Relaxed crystal structures

BiI (C2/m), relaxed in r2SCAN+D4:
{"group": "C2/m", "cell": {"a": 14.832, "b": 4.379, "c": 20.393, "beta": 93.59}, "sites": [["Bi", "4i", -0.001, 0, 0.1063], ["Bi", "4i", 0.0515, 0, 0.2539], ["Bi", "4i", 0.2605, 0, 0.6062], ["Bi", "4i", 0.3086, 0, 0.7544], ["I", "4i", 0.1059, 0, 0.4384], ["I", "4i", 0.3628, 0, 0.1461], ["I", "4i", 0.3675, 0, 0.9387], ["I", "4i", 0.3806, 0, 0.3657]]}

BiBr (C2/m), relaxed in r2SCAN+D4:
{"group": "C2/m", "cell": {"a": 13.68, "b": 4.243, "c": 19.617, "beta": 93.14}, "sites": [["Bi", "4i", -0.0136, 0, 0.1015], ["Bi", "4i", 0.0328, 0, 0.2554], ["Bi", "4i", 0.2706, 0, 0.5978], ["Bi", "4i", 0.3125, 0, 0.7521], ["Br", "4i", 0.0938, 0, 0.4359], ["Br", "4i", 0.3507, 0, 0.1361], ["Br", "4i", 0.378, 0, 0.9347], ["Br", "4i", 0.3691, 0, 0.376]]}

BiSI (Pnma), relaxed in r2SCAN+D4:
{"group": "Pnma", "cell": {"a": 8.652, "b": 4.181, "c": 10.431}, "sites": [["Bi", "4c", 0.126, 0.25, 0.1238], ["S", "4c", 0.8415, 0.25, 0.046], ["I", "4c", 0.5107, 0.25, 0.8276]]}

Zr2RhIrBi2 (P-4m2), relaxed in r2SCAN+D4:
{"group": "P-4m2", "cell": {"a": 4.531, "c": 6.412}, "sites": [["Rh", "1a", 0, 0, 0], ["Ir", "1c", 0.5, 0.5, 0.5], ["Zr", "2g", 0, 0.5, 0.2532], ["Bi", "2g", 0, 0.5, 0.7552]]}

BiSbI2 (C2/m), relaxed in r2SCAN+D4:
{"group": "C2/m", "cell": {"a": 14.819, "b": 4.297, "c": 20.379, "beta": 95.05}, "sites": [["Bi", "4i", 0.0007, 0, 0.1071], ["Sb", "4i", 0.0588, 0, 0.2513], ["Bi", "4i", 0.2578, 0, 0.6082], ["Sb", "4i", 0.3114, 0, 0.7532], ["I", "4i", 0.1096, 0, 0.4396], ["I", "4i", 0.3657, 0, 0.1478], ["I", "4i", 0.3659, 0, 0.9394], ["I", "4i", 0.3825, 0, 0.3623]]}
